Relaxed structures: Pnma Cr3C2(001) on P-4m2 InGaSb2(100) [zincblende (110)]

9 cells of Cr3C2(001) on 5 of InGaSb2(100), with [1-20] along [011]; the film is strained by +4.5% and −0.4% in the plane and −1.4% along its normal. The learned potential PET-MAD placed the film on the substrate, for up to three pairs of terminations. DFT then relaxed up to 6 Å on each side of the interface, with the rest of the substrate held and the rest of the film rigid, and the same atoms of each slab alone.

The interface (72 C, 108 Cr, 25 Ga, 25 In and 50 Sb atoms), relaxed in r2SCAN+rVV10:
280
Lattice="4.4447 6.3882 0 -13.3339 12.7764 0 0 0 46.08" pbc="T T F"
Sb -2.229 4.46 7.069
Sb 2.215 4.46 7.069
Sb -11.119 10.848 7.069
Sb -6.674 10.848 7.069
Sb -2.229 10.848 7.069
In -4.452 5.939 7.82
In -0.007 5.939 7.82
In -8.896 12.327 7.82
In -4.452 12.327 7.82
In -8.896 18.715 7.82
Sb 0.003 1.752 9.511
Ga -2.217 3.246 9.451
Ga 2.228 3.246 9.451
Sb -4.441 8.14 9.511
Sb 0.003 8.14 9.511
Ga -6.662 9.634 9.451
Ga -2.217 9.634 9.451
Sb -8.886 14.528 9.511
Sb -4.441 14.528 9.511
Ga -6.662 16.023 9.451
In 0 0 11.729
Sb -2.222 4.681 11.729
Sb 2.222 4.681 11.729
In -4.445 6.388 11.729
In 0 6.388 11.729
Sb -11.112 11.069 11.729
Sb -6.667 11.069 11.729
Sb -2.222 11.069 11.729
In -8.889 12.776 11.729
In -4.445 12.776 11.729
Sb 0 1.708 13.951
Ga -2.222 3.194 13.951
Ga 2.222 3.194 13.951
Sb -4.445 8.096 13.951
Sb 0 8.096 13.951
Ga -6.667 9.582 13.951
Ga -2.222 9.582 13.951
Sb -8.889 14.484 13.951
Sb -4.445 14.484 13.951
Ga -6.667 15.971 13.951
In 0 0 16.173
Sb -2.222 4.681 16.173
Sb 2.222 4.681 16.173
In -4.445 6.388 16.173
In 0 6.388 16.173
Sb -11.112 11.069 16.173
Sb -6.667 11.069 16.173
Sb -2.222 11.069 16.173
In -8.889 12.776 16.173
In -4.445 12.776 16.173
Sb 0 1.708 18.396
Ga -2.222 3.194 18.396
Ga 2.222 3.194 18.396
Sb -4.445 8.096 18.396
Sb 0 8.096 18.396
Ga -6.667 9.582 18.396
Ga -2.222 9.582 18.396
Sb -8.889 14.484 18.396
Sb -4.445 14.484 18.396
Ga -6.667 15.971 18.396
In 0 0 20.618
Sb -2.222 4.681 20.618
Sb 2.222 4.681 20.618
In -4.445 6.388 20.618
In 0 6.388 20.618
Sb -11.112 11.069 20.618
Sb -6.667 11.069 20.618
Sb -2.222 11.069 20.618
In -8.889 12.776 20.618
In -4.445 12.776 20.618
Ga -2.164 3.17 22.819
Sb -4.459 8.121 22.818
Sb 0.036 8.103 22.843
Ga -2.201 9.552 22.806
Sb -4.469 14.52 22.794
Sb -8.84 14.55 22.818
Ga -11.081 15.985 22.833
Sb 0.064 1.695 22.857
Ga -6.693 9.603 22.854
Ga -6.633 16.054 22.889
In -4.534 12.642 24.833
In -4.396 6.299 24.931
Sb -2.112 4.691 25.017
Sb 2.214 4.751 25.018
Sb -2.241 11.068 24.994
In -8.893 12.81 24.981
Sb -6.741 10.96 25.14
In -13.29 12.779 25.099
In 0.027 6.54 25.179
Sb -11.049 11.017 25.214
Sb -4.066 7.88 27.245
Sb -0.294 8.455 27.291
Sb -4.621 13.894 27.35
Sb -9.524 14.283 27.376
Sb -0.317 1.406 27.523
Ga -2.267 3.773 27.474
Ga -2.68 10.2 27.453
Ga -9.69 10.3 27.464
Ga -10.505 16.822 27.464
Ga -6.932 9.791 27.648
Cr -11.439 14.442 29.243
Cr -4.938 9.361 29.257
Cr -3.869 3.743 29.403
Cr -4.392 6.598 29.428
Cr 1.005 7.354 29.352
Cr -10.793 11.583 29.387
Cr -5.405 12.362 29.377
Cr -5.921 15.122 29.386
Cr 1.538 4.573 29.461
Cr 3.388 6.231 29.544
Cr -2.424 8.319 29.465
Cr -1.449 2.625 29.585
Cr -1.995 5.453 29.571
Cr -7.844 7.706 29.596
Cr -8.386 10.489 29.606
Cr -2.938 11.163 29.637
Cr -9.332 16.098 29.558
Cr -8.89 13.342 29.665
C -6.316 10.721 29.839
C 0.055 5.75 29.878
C -0.872 11.394 29.894
C -12.236 12.841 29.903
C -6.885 13.53 29.931
C -7.346 16.398 29.909
C 0.62 2.929 29.986
C -5.858 7.861 29.987
C -0.408 8.572 30.021
C -3.331 9.631 30.749
C -2.354 3.98 30.815
C 3.085 4.657 30.792
C -2.842 6.84 30.772
C 2.591 7.527 30.826
C -8.771 8.984 30.785
C -9.296 11.809 30.813
C -3.858 12.547 30.754
C -9.771 14.648 30.819
Cr 0.129 1.388 31.132
Cr -0.38 4.228 31.103
Cr -6.295 6.315 31.099
Cr -0.867 7.037 31.112
Cr -6.759 9.279 31.146
Cr -1.353 9.925 31.116
Cr -7.283 12.006 31.116
Cr -7.764 14.895 31.143
Cr -8.303 17.761 31.064
Cr 2.042 3.068 31.439
Cr -4.396 8.075 31.422
Cr 1.061 8.748 31.448
Cr -4.877 10.889 31.427
Cr -5.388 13.749 31.432
Cr -3.912 5.196 31.475
Cr 1.476 5.957 31.498
Cr -10.345 10.205 31.452
Cr -10.844 13.078 31.458
C -0.724 5.635 32.643
C -13.092 12.737 32.638
C -0.256 2.792 32.652
C -6.668 7.775 32.657
C -1.254 8.469 32.664
C -7.173 10.611 32.661
C -1.721 11.309 32.654
C -7.657 13.451 32.664
C -8.14 16.292 32.652
Cr -3.551 12.554 32.849
Cr -2.049 4.022 32.878
Cr -2.567 6.871 32.855
Cr 2.889 7.569 32.885
Cr -8.488 9.002 32.863
Cr -3.049 9.706 32.857
Cr -8.98 11.85 32.873
Cr -9.456 14.687 32.887
Cr -9.956 17.511 32.862
Cr 0.676 4.37 33.398
Cr -5.264 6.528 33.394
Cr 0.175 7.233 33.404
Cr -5.743 9.349 33.404
Cr -0.303 10.041 33.397
Cr -11.687 11.492 33.391
Cr -6.244 12.202 33.395
Cr -12.161 14.324 33.4
Cr -6.72 15.032 33.401
C -4.426 10.966 33.638
C -3.427 5.286 33.659
C 2.001 5.988 33.668
C -3.947 8.126 33.654
C 1.485 8.83 33.653
C -9.86 10.261 33.656
C -10.366 13.098 33.654
C -4.929 13.801 33.657
C -10.861 15.933 33.65
Cr -0.716 2.739 34.808
Cr -1.21 5.578 34.808
Cr 4.223 6.287 34.808
Cr -7.136 7.707 34.808
Cr -1.704 8.417 34.808
Cr -7.63 10.546 34.808
Cr -2.198 11.256 34.808
Cr -8.124 13.386 34.808
Cr -8.618 16.225 34.808
Cr -3.049 3.885 35.171
Cr 2.384 4.595 35.171
Cr -3.542 6.724 35.171
Cr 1.89 7.434 35.171
Cr -4.036 9.563 35.171
Cr -9.962 11.693 35.171
Cr -4.53 12.402 35.171
Cr -10.456 14.532 35.171
Cr -5.024 15.242 35.171
C 0.855 1.508 35.416
C 0.361 4.348 35.416
C -5.565 6.477 35.416
C -0.133 7.187 35.416
C -6.059 9.316 35.416
C -0.627 10.026 35.416
C -6.553 12.155 35.416
C -7.047 14.995 35.416
C -7.541 17.834 35.416
C -2.253 2.537 36.497
C -2.747 5.376 36.497
C 2.685 6.086 36.497
C -3.241 8.215 36.497
C -9.167 10.345 36.497
C -3.735 11.054 36.497
C -9.661 13.184 36.497
C -4.229 13.894 36.497
C -10.155 16.023 36.497
Cr 1.169 3.002 36.754
Cr -4.757 5.131 36.754
Cr 0.676 5.841 36.754
Cr -5.251 7.97 36.754
Cr 0.182 8.68 36.754
Cr -5.744 10.809 36.754
Cr -11.671 12.939 36.754
Cr -6.238 13.649 36.754
Cr -6.732 16.488 36.754
Cr -0.637 1.317 36.94
Cr -1.131 4.156 36.94
Cr -1.625 6.995 36.94
Cr -7.551 9.125 36.94
Cr -2.119 9.834 36.94
Cr -8.045 11.964 36.94
Cr -2.613 12.674 36.94
Cr -8.539 14.803 36.94
Cr -9.033 17.642 36.94
C 1.215 4.467 38.315
C -4.711 6.596 38.315
C 0.721 7.306 38.315
C -5.205 9.435 38.315
C 0.227 10.145 38.315
C -11.131 11.565 38.315
C -5.699 12.274 38.315
C -11.625 14.404 38.315
C -6.193 15.114 38.315
Cr -2.44 2.488 38.487
Cr -2.934 5.328 38.487
Cr 2.499 6.037 38.487
Cr -3.427 8.167 38.487
Cr -9.354 10.296 38.487
Cr -3.921 11.006 38.487
Cr -9.848 13.135 38.487
Cr -4.415 13.845 38.487
Cr -10.341 15.975 38.487
Cr 0.122 2.88 38.847
Cr -0.372 5.72 38.847
Cr -6.298 7.849 38.847
Cr -0.866 8.559 38.847
Cr -6.792 10.688 38.847
Cr -1.359 11.398 38.847
Cr -12.718 12.818 38.847
Cr -7.286 13.527 38.847
Cr -7.779 16.367 38.847
C -0.975 1.256 39.009
C -1.469 4.095 39.009
C -1.962 6.934 39.009
C -7.889 9.064 39.009
C -2.456 9.774 39.009
C -8.382 11.903 39.009
C -2.95 12.613 39.009
C -8.876 14.742 39.009
C -9.37 17.581 39.009

The strained slab of Pnma Cr3C2(001) alone (72 C and 108 Cr atoms), relaxed in r2SCAN+rVV10:
180
Lattice="4.4447 6.3882 0 -13.3339 12.7764 0 0 0 23.04" pbc="T T F"
Cr -3.82 3.828 6.732
Cr 1.613 4.538 6.732
Cr -4.314 6.667 6.732
Cr 1.119 7.377 6.732
Cr -4.807 9.506 6.732
Cr -10.734 11.636 6.732
Cr -5.301 12.345 6.732
Cr -11.228 14.475 6.732
Cr -5.795 15.185 6.732
Cr -1.512 2.688 6.928
Cr -2.005 5.527 6.928
Cr 3.427 6.236 6.928
Cr -7.932 7.656 6.928
Cr -2.499 8.366 6.928
Cr -8.426 10.495 6.928
Cr -2.993 11.205 6.928
Cr -8.919 13.334 6.928
Cr -9.413 16.174 6.928
C 0.567 2.923 7.135
C 0.073 5.762 7.135
C -5.853 7.891 7.135
C -0.421 8.601 7.135
C -6.347 10.73 7.135
C -0.915 11.44 7.135
C -12.274 12.86 7.135
C -6.841 13.57 7.135
C -7.335 16.409 7.135
C -2.335 4.028 8.13
C 3.097 4.738 8.13
C -2.829 6.867 8.13
C 2.603 7.577 8.13
C -8.756 8.997 8.13
C -3.323 9.707 8.13
C -9.249 11.836 8.13
C -3.817 12.546 8.13
C -9.743 14.675 8.13
Cr 0.15 1.423 8.378
Cr -0.344 4.262 8.378
Cr -6.27 6.391 8.378
Cr -0.838 7.101 8.378
Cr -6.764 9.231 8.378
Cr -1.332 9.941 8.378
Cr -7.258 12.07 8.378
Cr -7.752 14.909 8.378
Cr -8.246 17.748 8.378
Cr 2.001 3.122 8.737
Cr -3.925 5.251 8.737
Cr 1.507 5.961 8.737
Cr -4.419 8.09 8.737
Cr 1.013 8.8 8.737
Cr -10.345 10.22 8.737
Cr -4.913 10.93 8.737
Cr -10.839 13.059 8.737
Cr -5.407 13.769 8.737
C -0.218 2.831 9.919
C -0.712 5.67 9.919
C -6.638 7.8 9.919
C -1.206 8.51 9.919
C -7.132 10.639 9.92
C -1.7 11.349 9.919
C -13.058 12.768 9.92
C -7.626 13.478 9.92
C -8.12 16.317 9.919
Cr -2.038 4.064 10.169
Cr -2.532 6.903 10.169
Cr 2.901 7.613 10.169
Cr -8.458 9.033 10.169
Cr -3.025 9.742 10.169
Cr -8.952 11.872 10.169
Cr -3.519 12.582 10.169
Cr -9.445 14.711 10.169
Cr -9.939 17.55 10.169
Cr 0.681 4.415 10.691
Cr -5.245 6.544 10.691
Cr 0.187 7.254 10.691
Cr -5.739 9.383 10.691
Cr -0.307 10.093 10.691
Cr -11.665 11.513 10.691
Cr -6.233 12.223 10.691
Cr -12.159 14.352 10.691
Cr -6.727 15.062 10.691
C -3.433 5.316 10.944
C 2 6.026 10.944
C -3.926 8.155 10.944
C 1.506 8.865 10.944
C -9.853 10.284 10.944
C -4.42 10.994 10.944
C -10.346 13.124 10.944
C -4.914 13.834 10.944
C -10.84 15.963 10.944
Cr -0.699 2.77 12.1
Cr -1.193 5.61 12.1
Cr 4.24 6.319 12.1
Cr -7.119 7.739 12.1
Cr -1.686 8.449 12.1
Cr -7.613 10.578 12.1
Cr -2.18 11.288 12.1
Cr -8.106 13.417 12.1
Cr -8.6 16.257 12.1
Cr -3.031 3.917 12.463
Cr 2.401 4.626 12.463
Cr -3.525 6.756 12.463
Cr 1.907 7.466 12.463
Cr -4.019 9.595 12.463
Cr -9.945 11.724 12.463
Cr -4.513 12.434 12.463
Cr -10.439 14.564 12.463
Cr -5.007 15.273 12.463
C 0.872 1.54 12.708
C 0.378 4.379 12.708
C -5.548 6.509 12.708
C -0.116 7.219 12.708
C -6.042 9.348 12.708
C -0.61 10.058 12.708
C -11.968 11.477 12.708
C -6.536 12.187 12.708
C -7.03 15.026 12.708
C -2.236 2.569 13.789
C -2.73 5.408 13.789
C 2.702 6.118 13.789
C -3.224 8.247 13.789
C -9.15 10.376 13.789
C -3.718 11.086 13.789
C -9.644 13.216 13.789
C -4.212 13.925 13.789
C -10.138 16.055 13.789
Cr 1.187 3.033 14.046
Cr -4.739 5.163 14.046
Cr 0.693 5.873 14.046
Cr -5.233 8.002 14.046
Cr 0.199 8.712 14.046
Cr -5.727 10.841 14.046
Cr -11.653 12.971 14.046
Cr -6.221 13.68 14.046
Cr -6.715 16.52 14.046
Cr -0.62 1.349 14.232
Cr -1.114 4.188 14.232
Cr -1.608 7.027 14.232
Cr -7.534 9.156 14.232
Cr -2.102 9.866 14.232
Cr -8.028 11.996 14.232
Cr -2.596 12.705 14.232
Cr -8.522 14.835 14.232
Cr -9.016 17.674 14.232
C 1.232 4.498 15.607
C -4.694 6.628 15.607
C 0.738 7.338 15.607
C -5.188 9.467 15.607
C 0.245 10.177 15.607
C -11.114 11.597 15.607
C -5.682 12.306 15.607
C -11.608 14.436 15.607
C -6.176 15.146 15.607
Cr -2.422 2.52 15.779
Cr -2.916 5.359 15.779
Cr 2.516 6.069 15.779
Cr -3.41 8.199 15.779
Cr -9.336 10.328 15.779
Cr -3.904 11.038 15.779
Cr -9.83 13.167 15.779
Cr -4.398 13.877 15.779
Cr -10.324 16.006 15.779
Cr 0.139 2.912 16.139
Cr -0.354 5.751 16.139
Cr -6.281 7.881 16.139
Cr -0.848 8.591 16.139
Cr -6.774 10.72 16.139
Cr -1.342 11.43 16.139
Cr -12.701 12.849 16.139
Cr -7.268 13.559 16.139
Cr -7.762 16.398 16.139
C -0.957 1.288 16.301
C -1.451 4.127 16.301
C -1.945 6.966 16.301
C -7.871 9.096 16.301
C -2.439 9.806 16.301
C -8.365 11.935 16.301
C -2.933 12.645 16.301
C -8.859 14.774 16.301
C -9.353 17.613 16.301

The interface (72 C, 108 Cr, 25 Ga, 25 In and 50 Sb atoms), relaxed in r2SCAN+rVV10:
280
Lattice="4.4447 6.3882 0 -13.3339 12.7764 0 0 0 46.08" pbc="T T F"
Sb -0.003 1.559 6.955
Sb -4.447 7.947 6.955
Sb -0.003 7.947 6.955
Sb -8.892 14.336 6.955
Sb -4.447 14.336 6.955
Ga -2.225 2.757 7.815
Ga -6.67 9.146 7.815
Ga -2.225 9.146 7.815
Ga -11.115 15.534 7.815
Ga -6.67 15.534 7.815
In 0.003 0.08 9.388
In -4.442 6.468 9.388
In 0.003 6.468 9.388
In -8.887 12.856 9.388
In -4.442 12.856 9.388
Sb -2.223 4.736 9.548
Sb 2.222 4.736 9.548
Sb -11.112 11.124 9.548
Sb -6.668 11.124 9.548
Sb -2.223 11.124 9.548
Sb 0 1.708 11.715
Ga -2.222 3.194 11.715
Ga 2.222 3.194 11.715
Sb -4.445 8.096 11.715
Sb 0 8.096 11.715
Ga -6.667 9.582 11.715
Ga -2.222 9.582 11.715
Sb -8.889 14.484 11.715
Sb -4.445 14.484 11.715
Ga -6.667 15.971 11.715
In 0 0 13.938
Sb -2.222 4.681 13.938
Sb 2.222 4.681 13.938
In -4.445 6.388 13.938
In 0 6.388 13.938
Sb -11.112 11.069 13.938
Sb -6.667 11.069 13.938
Sb -2.222 11.069 13.938
In -8.889 12.776 13.938
In -4.445 12.776 13.938
Sb 0 1.708 16.16
Ga -2.222 3.194 16.16
Ga 2.222 3.194 16.16
Sb -4.445 8.096 16.16
Sb 0 8.096 16.16
Ga -6.667 9.582 16.16
Ga -2.222 9.582 16.16
Sb -8.889 14.484 16.16
Sb -4.445 14.484 16.16
Ga -6.667 15.971 16.16
In 0 0 18.382
Sb -2.222 4.681 18.382
Sb 2.222 4.681 18.382
In -4.445 6.388 18.382
In 0 6.388 18.382
Sb -11.112 11.069 18.382
Sb -6.667 11.069 18.382
Sb -2.222 11.069 18.382
In -8.889 12.776 18.382
In -4.445 12.776 18.382
Sb 0 1.708 20.605
Ga -2.222 3.194 20.605
Ga 2.222 3.194 20.605
Sb -4.445 8.096 20.605
Sb 0 8.096 20.605
Ga -6.667 9.582 20.605
Ga -2.222 9.582 20.605
Sb -8.889 14.484 20.605
Sb -4.445 14.484 20.605
Ga -6.667 15.971 20.605
Sb 2.198 4.763 22.734
Sb -2.272 4.69 22.824
In -4.526 6.361 22.801
Sb -2.28 11.039 22.83
Sb -6.682 11.068 22.825
In -8.916 12.707 22.751
In -13.311 12.785 22.832
In -0.055 6.414 22.851
Sb -11.127 11.028 22.853
In -4.471 12.789 22.85
Ga 2.202 3.3 24.91
Sb -8.993 14.492 24.886
Sb 0.014 1.783 25.008
Ga -2.282 3.164 25.015
Sb -4.637 8.077 25.005
Ga -2.345 9.433 24.961
Sb -0.066 8.038 25.139
Ga -6.872 9.642 25.068
Sb -4.545 14.409 25.142
Ga -6.796 15.973 25.117
Sb 2.38 4.756 27.133
In -0.058 0.431 27.414
Sb -2.129 4.406 27.4
In -3.331 13.2 27.376
In 0.048 6.477 27.497
In -4.709 6.784 27.495
Sb -2.757 10.155 27.509
Sb -7.582 10.825 27.468
In -8.39 13.757 27.456
Sb -7.121 16.94 27.633
Cr -9.498 10.768 29.404
Cr -2.618 2.961 29.52
Cr -3.16 5.734 29.466
Cr 2.345 6.455 29.456
Cr -3.621 8.666 29.504
Cr -4.081 11.467 29.487
Cr -10.569 16.451 29.521
Cr -10.012 13.665 29.6
Cr -4.549 14.327 29.554
Cr -0.688 4.711 29.682
Cr -6.523 6.833 29.716
Cr -1.138 7.514 29.749
Cr -7.069 9.663 29.736
Cr -7.524 12.466 29.685
Cr -8.082 15.354 29.661
Cr -8.537 18.116 29.695
Cr -0.21 1.795 29.758
Cr -1.613 10.38 29.766
C 0.929 7.734 30.017
C -5.514 12.733 30.03
C -11.507 14.835 30.014
C -5.976 15.575 30.032
C -4.088 4.183 30.088
C 1.34 4.912 30.091
C -4.524 7.069 30.091
C -5.061 9.89 30.051
C -10.886 12.017 30.064
C -1.09 3.183 30.901
C -1.566 6.001 30.896
C 3.874 6.684 30.923
C -7.462 8.135 30.93
C -2.082 8.867 30.904
C -7.944 10.982 30.939
C -2.524 11.708 30.902
C -8.453 13.801 30.92
C -8.97 16.634 30.914
Cr 0.903 3.39 31.227
Cr -0.054 9.016 31.241
Cr -11.916 13.294 31.227
Cr -6.495 14.09 31.2
Cr -6.961 16.902 31.235
Cr -4.977 5.582 31.293
Cr 0.429 6.278 31.252
Cr -5.488 8.388 31.267
Cr -5.963 11.245 31.252
Cr 2.823 5.096 31.542
Cr -2.627 4.393 31.572
Cr -3.082 7.234 31.579
Cr 2.335 7.911 31.586
Cr -9.03 9.411 31.569
Cr -3.599 10.099 31.576
Cr -9.487 12.185 31.56
Cr -4.075 12.926 31.558
Cr -10.049 15.037 31.59
C 1.066 1.962 32.765
C 0.545 4.804 32.777
C -5.383 6.95 32.81
C 0.057 7.64 32.792
C -5.872 9.792 32.795
C -0.424 10.492 32.794
C -11.806 11.894 32.773
C -6.356 12.629 32.77
C -6.853 15.463 32.755
Cr -0.264 0.355 32.999
Cr -0.77 3.195 32.99
Cr -1.254 6.032 32.994
Cr -7.196 8.186 32.999
Cr -1.753 8.894 32.989
Cr -7.662 11.013 33.008
Cr -2.252 11.728 32.995
Cr -8.165 13.847 32.99
Cr -8.673 16.677 32.987
Cr 1.957 3.559 33.523
Cr -3.948 5.686 33.532
Cr 1.482 6.377 33.525
Cr -4.451 8.541 33.528
Cr 0.984 9.236 33.523
Cr -10.378 10.654 33.524
Cr -4.939 11.376 33.528
Cr -10.868 13.479 33.519
Cr -5.452 14.213 33.518
C -1.649 1.612 33.776
C -2.155 4.451 33.785
C 3.277 5.159 33.776
C -2.631 7.3 33.773
C -8.577 9.429 33.782
C -3.145 10.143 33.78
C -9.067 12.264 33.773
C -3.636 12.984 33.782
C -9.55 15.097 33.791
Cr 0.579 1.909 34.934
Cr 0.085 4.749 34.934
Cr -5.841 6.878 34.934
Cr -0.409 7.588 34.934
Cr -6.335 9.717 34.934
Cr -0.902 10.427 34.934
Cr -12.261 11.847 34.934
Cr -6.829 12.557 34.934
Cr -7.322 15.396 34.934
Cr -1.753 3.056 35.298
Cr -2.247 5.895 35.298
Cr 3.185 6.605 35.298
Cr -8.173 8.024 35.298
Cr -2.741 8.734 35.298
Cr -8.667 10.864 35.298
Cr -3.235 11.573 35.298
Cr -9.161 13.703 35.298
Cr -9.655 16.542 35.298
C 1.656 3.518 35.542
C -4.27 5.648 35.542
C 1.162 6.358 35.542
C -4.764 8.487 35.542
C 0.668 9.197 35.542
C -10.69 10.617 35.542
C -5.258 11.326 35.542
C -11.184 13.456 35.542
C -5.752 14.165 35.542
C -0.958 1.708 36.623
C -1.452 4.547 36.623
C -1.946 7.386 36.623
C -7.872 9.516 36.623
C -2.44 10.225 36.623
C -8.366 12.355 36.623
C -2.934 13.065 36.623
C -8.86 15.194 36.623
C -9.354 18.033 36.623
Cr -3.462 4.302 36.88
Cr 1.971 5.012 36.88
Cr -3.955 7.141 36.88
Cr 1.477 7.851 36.88
Cr -4.449 9.98 36.88
Cr -10.375 12.11 36.88
Cr -4.943 12.82 36.88
Cr -10.869 14.949 36.88
Cr -5.437 15.659 36.88
Cr 0.164 3.327 37.067
Cr -0.33 6.166 37.067
Cr -6.256 8.296 37.067
Cr -0.824 9.005 37.067
Cr -6.75 11.135 37.067
Cr -1.318 11.845 37.067
Cr -12.676 13.264 37.067
Cr -7.244 13.974 37.067
Cr -7.738 16.813 37.067
C -2.922 2.928 38.441
C 2.51 3.638 38.441
C -3.416 5.767 38.441
C 2.016 6.477 38.441
C -3.91 8.606 38.441
C -9.836 10.736 38.441
C -4.404 11.445 38.441
C -10.33 13.575 38.441
C -4.898 14.285 38.441
Cr -1.145 1.659 38.613
Cr -1.638 4.498 38.613
Cr -2.132 7.338 38.613
Cr -8.058 9.467 38.613
Cr -2.626 10.177 38.613
Cr -8.552 12.306 38.613
Cr -3.12 13.016 38.613
Cr -9.046 15.146 38.613
Cr -9.54 17.985 38.613
Cr 1.417 2.051 38.973
Cr 0.923 4.891 38.973
Cr -5.003 7.02 38.973
Cr 0.43 7.73 38.973
Cr -5.497 9.859 38.973
Cr -0.064 10.569 38.973
Cr -11.423 11.989 38.973
Cr -5.99 12.698 38.973
Cr -6.484 15.538 38.973
C -0.173 3.266 39.135
C -0.667 6.105 39.135
C -6.593 8.235 39.135
C -1.161 8.945 39.135
C -7.087 11.074 39.135
C -1.655 11.784 39.135
C -13.013 13.203 39.135
C -7.581 13.913 39.135
C -8.075 16.753 39.135
